Relaxed point defects in BaLu2Se4 (Pnma)

Each is one defect in a periodic cell, named by the atoms that it adds and removes. Nearby atoms may have rearranged, and its site needn't be the most stable one. Unless it was free, the lattice is the bulk crystal's, which may come from another functional.

Se in place of one Ba atom (Ba11Lu24Se49, charge -2), loosely relaxed in r2SCAN+rVV10:
84
Lattice="0 -12.2977 0 -12.6144 0 0 0 0 -14.8576" pbc="T T T"
Se -4.76 -11.254 -14.46
Se -4.772 -7.165 -14.482
Se -4.75 -3.066 -14.474
Se -1.07 -11.265 -13.751
Se -1.044 -7.162 -13.724
Se -1.047 -3.086 -13.697
Lu -7.318 -7.155 -13.365
Lu -7.298 -11.269 -13.338
Lu -11.771 -5.116 -13.274
Lu -7.283 -3.046 -13.341
Lu -11.843 -9.23 -13.204
Lu -11.827 -1.001 -13.223
Se -10.01 -11.266 -12.496
Se -10.016 -7.176 -12.478
Ba -3.273 -5.164 -12.465
Se -10.004 -3.056 -12.494
Ba -3.263 -9.2 -12.418
Ba -3.266 -1.002 -12.421
Se -6.639 -9.195 -11.617
Se -6.632 -5.118 -11.617
Se -6.585 -1.006 -11.584
Se -0.266 -5.243 -10.715
Se -0.323 -9.308 -10.606
Se -0.282 -1.013 -10.626
Se -3.736 -3.171 -9.997
Se -3.747 -11.167 -9.875
Ba -9.587 -9.231 -9.859
Ba -9.568 -5.086 -9.872
Ba -9.543 -0.997 -9.866
Se -3.715 -7.157 -9.798
Lu -0.957 -3.243 -9.073
Lu -5.522 -9.199 -9.009
Lu -5.508 -5.132 -9.025
Lu -1.005 -7.232 -8.893
Lu -5.35 -1 -8.883
Lu -1.136 -11.361 -8.71
Se -7.398 -7.139 -8.563
Se -7.346 -11.277 -8.524
Se -7.342 -3.045 -8.547
Se -11.077 -11.287 -7.791
Se -11.035 -7.136 -7.802
Se -11.149 -2.986 -7.774
Se -2.583 -1.457 -7.837
Se -1.552 -9.143 -7.067
Se -1.573 -5.13 -7.076
Se -5.219 -9.194 -6.296
Se -5.197 -5.088 -6.278
Se -5.347 -0.971 -6.138
Se -1.605 -0.145 -6.058
Lu -11.625 -9.191 -5.968
Lu -11.649 -5.106 -5.952
Lu -7.04 -11.195 -5.759
Lu -7.06 -7.161 -5.824
Lu -7.091 -3.046 -5.801
Lu -11.539 -0.963 -5.846
Se -8.91 -9.172 -5.095
Se -8.917 -5.101 -5.1
Se -8.901 -0.989 -5.027
Ba -3.021 -7.307 -4.923
Ba -3.02 -2.891 -4.907
Se -12.3 -7.152 -4.201
Se -12.296 -3.065 -4.188
Se -12.166 -11.176 -4.136
Se -6.013 -7.156 -3.198
Se -6.015 -3.069 -3.179
Se -6.074 -11.247 -3.147
Ba -9.338 -7.166 -2.467
Ba -9.32 -11.24 -2.412
Ba -9.335 -3.055 -2.443
Se -2.593 -5.112 -2.331
Se -2.613 -9.18 -2.222
Se -2.599 -1.041 -2.188
Lu -0.852 -11.249 -1.681
Lu -0.799 -7.187 -1.604
Lu -0.801 -3.049 -1.587
Lu -5.319 -9.23 -1.474
Lu -5.301 -5.11 -1.464
Lu -5.308 -0.987 -1.476
Se -11.537 -9.207 -1.093
Se -11.53 -5.118 -1.138
Se -11.541 -1.007 -1.114
Se -7.879 -9.196 -0.321
Se -7.874 -5.104 -0.345
Se -7.87 -1.022 -0.319

Se in place of one Ba atom (Ba11Lu24Se49, charge -4), relaxed in r2SCAN+rVV10:
84
Lattice="0 -12.2977 0 -12.6144 0 0 0 0 -14.8576" pbc="T T T"
Se -4.829 -11.289 -14.484
Se -4.83 -7.143 -14.476
Se -4.825 -3.127 -14.468
Se -1.072 -11.28 -13.868
Se -1.005 -7.095 -13.656
Se -1.022 -3.142 -13.674
Lu -7.361 -11.274 -13.401
Lu -7.339 -7.156 -13.408
Lu -7.345 -3.106 -13.397
Lu -11.861 -9.25 -13.325
Lu -11.858 -0.996 -13.327
Lu -11.781 -5.117 -13.201
Se -10.047 -11.272 -12.533
Ba -3.234 -9.22 -12.547
Se -10.017 -7.197 -12.518
Se -10.018 -3.055 -12.502
Ba -3.236 -1.037 -12.524
Ba -3.288 -5.133 -12.414
Se -6.636 -9.223 -11.681
Se -6.636 -1.032 -11.679
Se -6.644 -5.13 -11.633
Se -0.303 -9.201 -10.701
Se -0.305 -1.043 -10.7
Se -0.285 -5.12 -10.632
Se -3.712 -11.275 -9.904
Ba -9.59 -9.213 -9.926
Ba -9.581 -5.129 -9.906
Ba -9.591 -1.037 -9.926
Se -3.714 -7.186 -9.841
Se -3.714 -3.071 -9.841
Lu -5.512 -9.243 -9.09
Lu -5.511 -1.009 -9.09
Lu -5.485 -5.129 -9.014
Lu -1.012 -11.269 -8.94
Lu -1.014 -7.155 -8.871
Lu -1.015 -3.089 -8.872
Se -7.397 -11.276 -8.611
Se -7.377 -7.164 -8.621
Se -7.375 -3.089 -8.623
Se -11.024 -11.273 -7.894
Se -11.034 -7.152 -7.825
Se -11.034 -3.103 -7.825
Se -1.514 -9.241 -7.165
Se -1.514 -1.001 -7.158
Se -1.609 -5.121 -7.022
Se -5.254 -9.236 -6.406
Se -5.251 -1.021 -6.404
Se -5.135 -5.127 -6.293
Lu -11.598 -9.249 -6.017
Lu -11.667 -5.129 -5.966
Lu -11.591 -1.005 -6.021
Lu -7.011 -7.168 -5.884
Lu -7.015 -3.093 -5.884
Lu -7.015 -11.279 -5.82
Se -8.875 -9.199 -5.186
Se -8.875 -1.064 -5.197
Se -8.895 -5.13 -5.136
Ba -2.957 -7.848 -4.687
Ba -2.973 -2.441 -4.722
Se -12.049 -11.284 -4.287
Se -12.274 -7.208 -4.214
Se -12.285 -3.046 -4.226
Se -2.976 -11.132 -4.061
Se -5.982 -7.216 -3.24
Se -5.993 -3.069 -3.233
Se -6.351 -11.333 -3.145
Ba -9.446 -11.28 -2.463
Ba -9.317 -7.216 -2.535
Ba -9.326 -3.036 -2.542
Se -2.547 -5.128 -2.398
Lu -1.194 -11.243 -2.101
Se -2.631 -1.317 -1.657
Lu -5.307 -9.326 -1.562
Lu -0.711 -3.151 -1.56
Se -2.609 -8.891 -1.541
Lu -0.69 -7.087 -1.546
Lu -5.242 -5.144 -1.515
Lu -5.36 -1.002 -1.494
Se -11.573 -9.222 -1.194
Se -11.587 -1.027 -1.195
Se -11.399 -5.114 -1.076
Se -7.878 -9.213 -0.375
Se -7.857 -5.128 -0.436
Se -7.921 -1.057 -0.346

Se in place of one Ba atom (Ba11Lu24Se49, charge -1, atomic moments summing to 0.7 μB), loosely relaxed in r2SCAN+rVV10:
84
Lattice="0 -12.2977 0 -12.6144 0 0 0 0 -14.8576" pbc="T T T"
Se -4.76 -11.252 -14.462
Se -4.769 -7.162 -14.482
Se -4.751 -3.068 -14.472
Se -1.07 -11.267 -13.741
Se -1.043 -7.162 -13.723
Se -1.045 -3.087 -13.693
Lu -7.318 -7.155 -13.362
Lu -7.3 -11.268 -13.335
Lu -11.769 -5.121 -13.285
Lu -7.286 -3.047 -13.338
Lu -11.84 -9.232 -13.211
Lu -11.829 -1.003 -13.227
Se -10.011 -11.269 -12.496
Se -10.012 -7.178 -12.483
Ba -3.27 -5.161 -12.46
Se -10.007 -3.055 -12.495
Ba -3.262 -9.2 -12.418
Ba -3.268 -1.004 -12.423
Se -6.631 -9.197 -11.615
Se -6.624 -5.117 -11.616
Se -6.579 -1.005 -11.58
Se -0.261 -5.247 -10.716
Se -0.319 -9.295 -10.611
Se -0.289 -1.022 -10.616
Se -3.735 -3.16 -9.982
Se -3.742 -11.174 -9.866
Ba -9.584 -9.227 -9.865
Ba -9.567 -5.089 -9.874
Ba -9.542 -1.002 -9.87
Se -3.713 -7.158 -9.793
Lu -0.96 -3.258 -9.067
Lu -5.519 -9.198 -9.006
Lu -5.505 -5.131 -9.02
Lu -1.01 -7.227 -8.898
Lu -5.364 -0.998 -8.88
Lu -1.109 -11.336 -8.75
Se -7.395 -7.14 -8.562
Se -7.346 -11.278 -8.532
Se -7.339 -3.044 -8.548
Se -11.072 -11.283 -7.793
Se -11.041 -7.142 -7.803
Se -11.153 -2.987 -7.775
Se -2.586 -1.44 -7.831
Se -1.555 -9.159 -7.063
Se -1.584 -5.136 -7.073
Se -5.222 -9.196 -6.288
Se -5.197 -5.09 -6.271
Se -5.332 -0.974 -6.113
Se -1.605 -0.108 -6.075
Lu -11.619 -9.19 -5.965
Lu -11.653 -5.108 -5.954
Lu -11.529 -0.958 -5.854
Lu -7.048 -11.19 -5.774
Lu -7.065 -7.158 -5.823
Lu -7.097 -3.058 -5.804
Se -8.909 -9.179 -5.091
Se -8.924 -5.102 -5.101
Se -8.89 -0.99 -5.038
Ba -3.027 -7.306 -4.912
Ba -3.03 -2.907 -4.891
Se -12.305 -7.153 -4.203
Se -12.309 -3.05 -4.199
Se -12.174 -11.185 -4.136
Se -6.076 -11.252 -3.153
Se -6.021 -7.155 -3.196
Se -6.027 -3.066 -3.178
Ba -9.342 -7.167 -2.467
Ba -9.324 -11.247 -2.416
Ba -9.339 -3.055 -2.444
Se -2.594 -5.111 -2.326
Se -2.608 -9.185 -2.227
Se -2.599 -1.037 -2.196
Lu -0.854 -11.251 -1.667
Lu -0.798 -7.184 -1.602
Lu -0.803 -3.046 -1.583
Lu -5.303 -9.221 -1.472
Lu -5.302 -5.109 -1.464
Lu -5.301 -0.994 -1.467
Se -11.536 -9.212 -1.099
Se -11.532 -5.115 -1.149
Se -11.539 -1.008 -1.112
Se -7.874 -9.203 -0.329
Se -7.877 -5.104 -0.341
Se -7.87 -1.019 -0.32

Se in place of one Ba atom (Ba11Lu24Se49, charge -3, atomic moments summing to 0.6 μB), relaxed in r2SCAN+rVV10:
84
Lattice="0 -12.2977 0 -12.6144 0 0 0 0 -14.8576" pbc="T T T"
Se -4.825 -3.12 -14.454
Se -4.841 -11.284 -14.449
Se -4.831 -7.125 -14.445
Se -1.088 -11.279 -13.863
Se -1.04 -7.12 -13.691
Se -1.051 -3.121 -13.704
Lu -7.367 -11.277 -13.372
Lu -7.36 -7.147 -13.384
Lu -7.355 -3.1 -13.388
Lu -11.865 -9.251 -13.323
Lu -11.864 -0.997 -13.325
Lu -11.808 -5.114 -13.226
Se -10.06 -11.275 -12.525
Ba -3.252 -9.225 -12.504
Se -10.042 -7.187 -12.52
Se -10.035 -3.06 -12.517
Ba -3.253 -1.03 -12.491
Ba -3.288 -5.125 -12.397
Se -6.651 -9.215 -11.66
Se -6.65 -1.036 -11.657
Se -6.654 -5.122 -11.625
Se -0.311 -9.209 -10.707
Se -0.293 -5.122 -10.651
Se -0.311 -1.045 -10.706
Se -3.719 -11.275 -9.878
Ba -9.595 -9.214 -9.925
Ba -9.581 -5.127 -9.912
Ba -9.595 -1.038 -9.926
Se -3.718 -7.18 -9.827
Se -3.718 -3.073 -9.823
Lu -5.515 -9.238 -9.07
Lu -5.514 -1.013 -9.065
Lu -5.494 -5.127 -9.01
Lu -1.014 -11.278 -8.939
Lu -1.013 -7.158 -8.89
Lu -1.013 -3.092 -8.888
Se -7.394 -11.276 -8.587
Se -7.381 -7.161 -8.591
Se -7.38 -3.089 -8.595
Se -11.027 -11.277 -7.884
Se -11.031 -7.148 -7.827
Se -11.03 -3.112 -7.828
Se -1.51 -9.226 -7.179
Se -1.514 -1.025 -7.167
Se -1.607 -5.127 -7.02
Se -5.24 -9.227 -6.377
Se -5.231 -1.027 -6.371
Se -5.15 -5.128 -6.277
Lu -11.596 -9.229 -6.031
Lu -11.66 -5.133 -5.966
Lu -11.593 -1.035 -6.037
Lu -7.029 -7.169 -5.855
Lu -7.031 -3.085 -5.859
Lu -6.987 -11.278 -5.82
Se -8.869 -9.217 -5.155
Se -8.867 -1.037 -5.155
Se -8.904 -5.127 -5.126
Ba -2.971 -7.695 -4.773
Ba -2.979 -2.637 -4.808
Se -12.058 -11.285 -4.296
Se -2.543 -11.212 -4.329
Se -12.29 -7.212 -4.221
Se -12.29 -3.05 -4.229
Se -6.048 -11.274 -3.177
Se -6.007 -7.203 -3.212
Se -6.013 -3.062 -3.216
Ba -9.341 -11.273 -2.496
Ba -9.343 -7.2 -2.524
Ba -9.345 -3.047 -2.524
Se -2.57 -5.131 -2.387
Lu -1.063 -11.267 -2.006
Se -2.666 -1.257 -1.772
Se -2.67 -8.991 -1.701
Lu -0.744 -7.133 -1.567
Lu -0.747 -3.118 -1.582
Lu -5.272 -5.128 -1.503
Lu -5.376 -1.02 -1.452
Lu -5.384 -9.239 -1.435
Se -11.581 -9.254 -1.208
Se -11.583 -0.997 -1.208
Se -11.463 -5.123 -1.106
Se -7.879 -5.124 -0.416
Se -7.944 -9.211 -0.34
Se -7.937 -1.041 -0.346

Se in place of one Lu atom (Ba12Lu23Se49, charge +1), relaxed in r2SCAN+rVV10:
84
Lattice="0 -12.2977 0 -12.6144 0 0 0 0 -14.8576" pbc="T T T"
Se -4.743 -7.173 -14.494
Se -4.744 -3.078 -14.495
Se -4.848 -11.272 -14.379
Se -1.085 -11.273 -13.731
Se -1.06 -7.173 -13.724
Se -1.059 -3.073 -13.724
Lu -7.315 -7.154 -13.408
Lu -7.314 -3.093 -13.403
Se -7.203 -11.273 -13.332
Lu -11.798 -9.218 -13.257
Lu -11.811 -5.121 -13.251
Lu -11.795 -1.026 -13.258
Se -9.975 -11.272 -12.527
Se -10.005 -7.17 -12.519
Se -10.005 -3.076 -12.517
Ba -3.234 -9.203 -12.377
Ba -3.262 -5.127 -12.404
Ba -3.233 -1.049 -12.379
Se -6.64 -9.299 -11.696
Se -6.635 -0.946 -11.7
Se -6.606 -5.124 -11.649
Se -0.293 -9.228 -10.653
Se -0.307 -5.123 -10.653
Se -0.292 -1.016 -10.656
Ba -9.597 -9.232 -9.887
Ba -9.583 -5.124 -9.892
Ba -9.598 -1.015 -9.886
Se -3.7 -11.273 -9.784
Se -3.721 -7.186 -9.784
Se -3.718 -3.06 -9.788
Lu -5.501 -5.118 -9.054
Lu -5.49 -9.252 -9.009
Lu -5.489 -0.995 -9.01
Lu -0.988 -11.271 -8.895
Lu -1 -7.174 -8.909
Lu -0.997 -3.07 -8.911
Se -7.373 -11.273 -8.552
Se -7.357 -7.198 -8.608
Se -7.362 -3.044 -8.605
Se -11.047 -11.272 -7.787
Se -11.053 -7.172 -7.794
Se -11.052 -3.077 -7.795
Se -1.577 -9.221 -7.067
Se -1.59 -5.121 -7.077
Se -1.576 -1.026 -7.068
Se -5.239 -9.226 -6.287
Se -5.254 -5.125 -6.308
Se -5.237 -1.024 -6.289
Lu -11.628 -9.222 -5.957
Lu -11.643 -5.124 -5.961
Lu -11.627 -1.027 -5.958
Lu -7.11 -11.274 -5.801
Lu -7.12 -7.176 -5.838
Lu -7.119 -3.073 -5.839
Se -8.913 -9.223 -5.09
Se -8.922 -5.124 -5.106
Se -8.913 -1.025 -5.092
Ba -3.026 -11.274 -4.953
Ba -3.039 -7.173 -4.963
Ba -3.038 -3.075 -4.963
Se -12.311 -11.274 -4.208
Se -12.324 -7.177 -4.207
Se -12.324 -3.072 -4.209
Se -5.995 -11.274 -3.206
Se -6.03 -7.178 -3.219
Se -6.029 -3.075 -3.216
Ba -9.336 -11.272 -2.456
Ba -9.36 -7.18 -2.479
Ba -9.35 -3.068 -2.482
Se -2.615 -9.244 -2.292
Se -2.605 -5.125 -2.342
Se -2.616 -1.01 -2.292
Lu -0.771 -11.28 -1.612
Lu -0.798 -7.175 -1.605
Lu -0.793 -3.082 -1.605
Lu -5.321 -9.193 -1.495
Lu -5.301 -5.126 -1.475
Lu -5.319 -1.054 -1.495
Se -11.533 -9.221 -1.14
Se -11.538 -5.127 -1.14
Se -11.529 -1.032 -1.14
Se -7.882 -5.123 -0.382
Se -7.841 -9.293 -0.29
Se -7.841 -0.958 -0.291

Se in place of one Lu atom (Ba12Lu23Se49, charge -1), relaxed in r2SCAN+rVV10:
84
Lattice="0 -12.2977 0 -12.6144 0 0 0 0 -14.8576" pbc="T T T"
Se -4.722 -11.268 -14.452
Se -4.726 -7.181 -14.491
Se -4.724 -3.065 -14.511
Se -1.046 -11.263 -13.719
Se -1.051 -7.175 -13.701
Se -1.044 -3.062 -13.698
Lu -7.291 -11.255 -13.393
Lu -7.268 -7.2 -13.361
Lu -7.272 -3.098 -13.409
Lu -11.792 -9.219 -13.255
Lu -11.805 -5.12 -13.217
Lu -11.789 -1.005 -13.245
Se -9.995 -11.264 -12.481
Se -9.995 -7.17 -12.502
Se -9.991 -3.067 -12.518
Ba -3.259 -9.221 -12.4
Ba -3.268 -5.117 -12.434
Ba -3.239 -1.018 -12.432
Se -6.581 -1.054 -11.698
Se -6.576 -9.235 -11.607
Se -6.589 -5.128 -11.638
Se -0.272 -9.219 -10.637
Se -0.29 -5.103 -10.635
Se -0.274 -1.015 -10.629
Ba -9.584 -9.19 -9.865
Ba -9.566 -5.114 -9.886
Ba -9.55 -1.027 -9.873
Se -3.651 -11.27 -9.786
Se -3.648 -7.114 -9.819
Se -3.684 -3.078 -9.809
Lu -5.473 -1.049 -9.174
Lu -5.373 -9.115 -8.97
Lu -5.495 -5.129 -9.026
Lu -0.964 -11.255 -8.882
Se -7.239 -11.177 -8.869
Lu -0.967 -7.166 -8.889
Lu -0.995 -3.063 -8.892
Se -7.357 -7.157 -8.571
Se -7.353 -3.096 -8.615
Se -11.043 -7.143 -7.786
Se -11.059 -3.05 -7.77
Se -10.986 -11.309 -7.734
Se -1.527 -9.213 -7.068
Se -1.575 -5.104 -7.061
Se -1.671 -1.017 -7.046
Se -7.59 -12.221 -6.622
Se -5.384 -0.905 -6.382
Se -5.198 -9.15 -6.317
Se -5.276 -5.078 -6.285
Lu -11.561 -9.193 -5.898
Lu -11.618 -5.117 -5.931
Lu -11.697 -1.041 -5.898
Lu -7.107 -7.27 -5.803
Lu -7.224 -3.101 -5.834
Se -8.976 -9.116 -5.05
Se -8.924 -5.143 -5.078
Ba -3.063 -7.16 -4.974
Ba -3.144 -11.197 -4.942
Ba -3.078 -3.082 -4.909
Se -9.118 -1.273 -4.812
Se -12.356 -11.256 -4.21
Se -12.364 -7.143 -4.196
Se -12.384 -3.104 -4.186
Se -5.954 -11.268 -3.204
Se -5.997 -7.163 -3.202
Se -6.018 -3.063 -3.237
Ba -9.223 -11.242 -2.618
Ba -9.349 -7.18 -2.482
Se -2.588 -9.22 -2.314
Se -2.597 -5.114 -2.308
Ba -9.36 -3.144 -2.33
Se -2.594 -1.015 -2.329
Lu -0.768 -11.273 -1.614
Lu -0.799 -7.193 -1.598
Lu -0.797 -3.052 -1.584
Lu -5.313 -9.267 -1.498
Lu -5.305 -5.123 -1.482
Lu -5.323 -0.969 -1.505
Se -11.519 -9.231 -1.135
Se -11.566 -5.138 -1.098
Se -11.517 -1.009 -1.129
Se -7.87 -9.221 -0.352
Se -7.872 -1.017 -0.352
Se -7.849 -5.164 -0.341

Se in place of one Lu atom (Ba12Lu23Se49, charge -3), relaxed in r2SCAN+rVV10:
84
Lattice="0 -12.2977 0 -12.6144 0 0 0 0 -14.8576" pbc="T T T"
Se -4.714 -7.191 -14.471
Se -4.718 -3.07 -14.469
Se -4.721 -11.289 -14.409
Se -1.081 -11.273 -13.74
Se -1.076 -7.166 -13.717
Se -1.076 -3.046 -13.708
Lu -7.277 -7.179 -13.399
Lu -7.273 -3.074 -13.381
Lu -7.288 -11.287 -13.342
Lu -11.839 -9.223 -13.267
Lu -11.837 -5.098 -13.223
Lu -11.817 -1 -13.23
Se -10.023 -7.151 -12.566
Se -10.025 -11.247 -12.507
Se -10.013 -3.064 -12.52
Ba -3.276 -9.23 -12.365
Ba -3.283 -5.099 -12.38
Ba -3.31 -1.021 -12.286
Se -6.547 -9.167 -11.67
Se -6.604 -5.134 -11.639
Se -6.593 -1.089 -11.626
Se -0.34 -9.212 -10.658
Se -0.307 -5.108 -10.64
Se -0.308 -1.001 -10.636
Ba -9.68 -9.09 -9.923
Ba -9.561 -5.098 -9.898
Se -3.663 -7.111 -9.812
Ba -9.563 -0.978 -9.841
Se -3.732 -11.266 -9.684
Se -3.732 -3.046 -9.739
Se -7.346 -10.993 -9.242
Lu -5.41 -9.085 -8.956
Lu -5.49 -5.09 -8.987
Lu -1.03 -11.257 -8.862
Lu -0.994 -7.165 -8.879
Lu -1.033 -3.049 -8.882
Lu -5.712 -0.928 -8.799
Se -7.382 -7.139 -8.566
Se -7.389 -3.186 -8.546
Se -11.101 -11.194 -7.812
Se -11.059 -7.126 -7.788
Se -11.058 -3.071 -7.803
Se -7.871 -12.174 -7.24
Se -1.534 -5.129 -7.055
Se -1.564 -9.19 -7.048
Se -1.497 -1.024 -7.036
Se -5.247 -9.195 -6.307
Se -5.246 -5.162 -6.254
Se -4.957 -1.301 -6.253
Lu -11.574 -9.193 -5.913
Lu -11.558 -5.096 -5.924
Lu -11.536 -1.012 -5.944
Lu -7.115 -7.266 -5.805
Lu -7.045 -3.004 -5.784
Se -8.875 -5.127 -5.065
Ba -3.195 -11.297 -5.012
Se -8.997 -9.105 -5.037
Ba -3.079 -7.202 -4.962
Ba -2.949 -3.172 -4.906
Se -8.983 -1.242 -4.903
Se -12.32 -11.27 -4.223
Se -12.359 -7.125 -4.198
Se -12.298 -3.073 -4.181
Se -5.932 -11.289 -3.177
Se -5.988 -7.193 -3.174
Se -5.97 -3.103 -3.156
Ba -9.188 -11.264 -2.669
Ba -9.334 -7.175 -2.479
Ba -9.324 -3.118 -2.406
Se -2.579 -9.241 -2.319
Se -2.57 -1.033 -2.316
Se -2.577 -5.14 -2.247
Lu -0.755 -11.29 -1.645
Lu -0.78 -7.202 -1.612
Lu -0.761 -3.058 -1.592
Lu -5.303 -9.294 -1.473
Lu -5.294 -5.144 -1.451
Lu -5.299 -0.987 -1.474
Se -11.509 -9.241 -1.136
Se -11.541 -5.135 -1.098
Se -11.495 -1.011 -1.115
Se -7.865 -9.247 -0.349
Se -7.85 -5.138 -0.347
Se -7.862 -1.014 -0.344

Se in place of one Lu atom (Ba12Lu23Se49, charge -2, atomic moments summing to 0.7 μB), loosely relaxed in r2SCAN+rVV10:
84
Lattice="0 -12.2977 0 -12.6144 0 0 0 0 -14.8576" pbc="T T T"
Se -4.713 -11.273 -14.452
Se -4.718 -7.184 -14.492
Se -4.72 -3.063 -14.504
Se -1.046 -11.266 -13.733
Se -1.049 -7.176 -13.706
Se -1.045 -3.059 -13.7
Lu -7.271 -11.269 -13.372
Lu -7.262 -7.199 -13.369
Lu -7.265 -3.084 -13.391
Lu -11.791 -9.224 -13.258
Lu -11.805 -5.114 -13.219
Lu -11.783 -1.004 -13.24
Se -9.988 -11.264 -12.484
Se -9.995 -7.17 -12.509
Se -9.991 -3.068 -12.511
Ba -3.257 -9.225 -12.396
Ba -3.265 -5.121 -12.424
Ba -3.248 -1.02 -12.403
Se -6.557 -1.059 -11.675
Se -6.562 -9.219 -11.618
Se -6.577 -5.137 -11.643
Se -0.271 -9.214 -10.648
Se -0.281 -5.106 -10.638
Se -0.263 -1.009 -10.636
Ba -9.567 -9.198 -9.868
Ba -9.553 -5.116 -9.888
Se -3.66 -11.266 -9.78
Se -3.651 -7.142 -9.815
Se -3.669 -3.087 -9.807
Ba -9.518 -1.014 -9.822
Lu -5.462 -1.049 -9.059
Lu -5.402 -9.148 -8.95
Lu -5.474 -5.143 -9.012
Lu -0.979 -11.252 -8.888
Se -7.256 -11.211 -8.878
Lu -0.966 -7.165 -8.889
Lu -0.976 -3.056 -8.893
Se -7.36 -7.162 -8.575
Se -7.331 -3.131 -8.644
Se -11.035 -11.262 -7.756
Se -11.039 -7.139 -7.788
Se -11.034 -3.055 -7.772
Se -1.541 -9.203 -7.069
Se -1.558 -5.107 -7.073
Se -1.593 -1.015 -7.068
Se -7.963 -12.263 -6.713
Se -5.173 -1.081 -6.359
Se -5.221 -9.145 -6.299
Se -5.291 -5.076 -6.278
Lu -11.569 -9.184 -5.901
Lu -11.594 -5.105 -5.922
Lu -7.186 -2.945 -5.877
Lu -11.67 -1.034 -5.909
Lu -7.117 -7.233 -5.803
Se -8.903 -5.096 -5.085
Ba -3.186 -11.238 -4.989
Se -8.993 -9.077 -5.032
Ba -3.076 -7.152 -4.984
Ba -3.074 -3.084 -4.948
Se -9.153 -1.276 -4.762
Se -12.359 -11.253 -4.222
Se -12.37 -7.131 -4.197
Se -12.392 -3.096 -4.188
Se -5.967 -11.268 -3.201
Se -6.002 -7.164 -3.193
Se -6.028 -3.069 -3.218
Ba -9.221 -11.228 -2.621
Ba -9.348 -7.16 -2.48
Se -2.591 -9.223 -2.331
Se -2.6 -5.119 -2.296
Ba -9.35 -3.152 -2.326
Se -2.596 -1.017 -2.329
Lu -0.772 -11.276 -1.637
Lu -0.804 -7.194 -1.604
Lu -0.801 -3.052 -1.593
Lu -5.313 -9.272 -1.498
Lu -5.308 -5.115 -1.482
Lu -5.327 -0.975 -1.511
Se -11.522 -9.229 -1.141
Se -11.568 -5.137 -1.099
Se -11.516 -1.008 -1.131
Se -7.867 -9.228 -0.346
Se -7.847 -5.155 -0.33
Se -7.871 -1.014 -0.344

Ba in place of one Se atom (Ba13Lu24Se47, charge +2, atomic moments summing to 0.8 μB), loosely relaxed in r2SCAN+rVV10:
84
Lattice="0 -12.2977 0 -12.6144 0 0 0 0 -14.8576" pbc="T T T"
Se -4.323 -11.275 -14.599
Se -4.773 -7.196 -14.467
Se -4.771 -3.056 -14.465
Ba -9.98 -11.285 -13.912
Se -1.276 -7.009 -13.774
Se -1.282 -3.241 -13.775
Se -0.875 -11.275 -13.586
Lu -6.64 -11.27 -13.432
Lu -7.315 -7.166 -13.368
Lu -7.312 -3.079 -13.366
Lu -11.851 -5.121 -13.22
Lu -12.174 -8.849 -13.125
Lu -12.181 -1.404 -13.129
Se -10.056 -7.215 -12.535
Se -10.056 -3.022 -12.535
Ba -3.274 -9.187 -12.274
Ba -3.426 -5.13 -12.286
Ba -3.276 -1.067 -12.274
Se -6.643 -9.243 -11.628
Se -6.696 -5.124 -11.607
Se -6.641 -0.999 -11.628
Se -0.362 -9.208 -10.563
Se -0.349 -5.123 -10.629
Se -0.359 -1.038 -10.564
Ba -9.634 -5.12 -9.879
Ba -9.637 -9.228 -9.846
Ba -9.637 -1.008 -9.843
Se -3.744 -11.274 -9.737
Se -3.746 -7.174 -9.697
Se -3.746 -3.075 -9.702
Lu -5.545 -9.224 -8.984
Lu -5.564 -5.124 -8.989
Lu -5.546 -1.026 -8.986
Lu -1.056 -11.272 -8.821
Lu -1.03 -7.141 -8.832
Lu -1.03 -3.105 -8.835
Se -7.411 -11.271 -8.559
Se -7.421 -7.181 -8.562
Se -7.424 -3.066 -8.56
Se -11.093 -11.27 -7.766
Se -11.069 -7.172 -7.761
Se -11.069 -3.072 -7.764
Se -1.586 -9.218 -7.016
Se -1.574 -5.122 -6.998
Se -1.586 -1.029 -7.016
Se -5.239 -9.213 -6.269
Se -5.249 -5.123 -6.273
Se -5.238 -1.033 -6.27
Lu -11.638 -9.226 -5.924
Lu -11.603 -5.121 -5.922
Lu -11.636 -1.018 -5.926
Lu -7.071 -11.272 -5.842
Lu -7.116 -7.161 -5.824
Lu -7.114 -3.084 -5.823
Se -8.906 -9.214 -5.13
Se -8.905 -1.031 -5.128
Ba -3.047 -7.165 -4.955
Se -8.908 -5.123 -5.044
Ba -3.046 -3.083 -4.955
Ba -3.031 -11.272 -4.948
Se -12.28 -7.18 -4.173
Se -12.28 -3.064 -4.174
Se -12.297 -11.272 -4.136
Se -5.963 -11.275 -3.214
Se -6.009 -7.171 -3.203
Se -6.008 -3.083 -3.2
Ba -9.306 -11.27 -2.701
Se -2.53 -9.209 -2.357
Ba -9.319 -7.188 -2.442
Ba -9.318 -3.057 -2.443
Se -2.529 -1.045 -2.362
Se -2.609 -5.128 -2.333
Lu -0.773 -7.129 -1.652
Lu -0.774 -3.132 -1.654
Lu -0.796 -11.279 -1.542
Lu -5.202 -9.185 -1.545
Lu -5.199 -1.067 -1.543
Lu -5.313 -5.127 -1.439
Se -11.512 -5.126 -1.096
Se -11.518 -9.204 -0.987
Se -11.519 -1.05 -0.989
Se -7.76 -9.35 -0.322
Se -7.887 -5.122 -0.341
Se -7.754 -0.904 -0.324
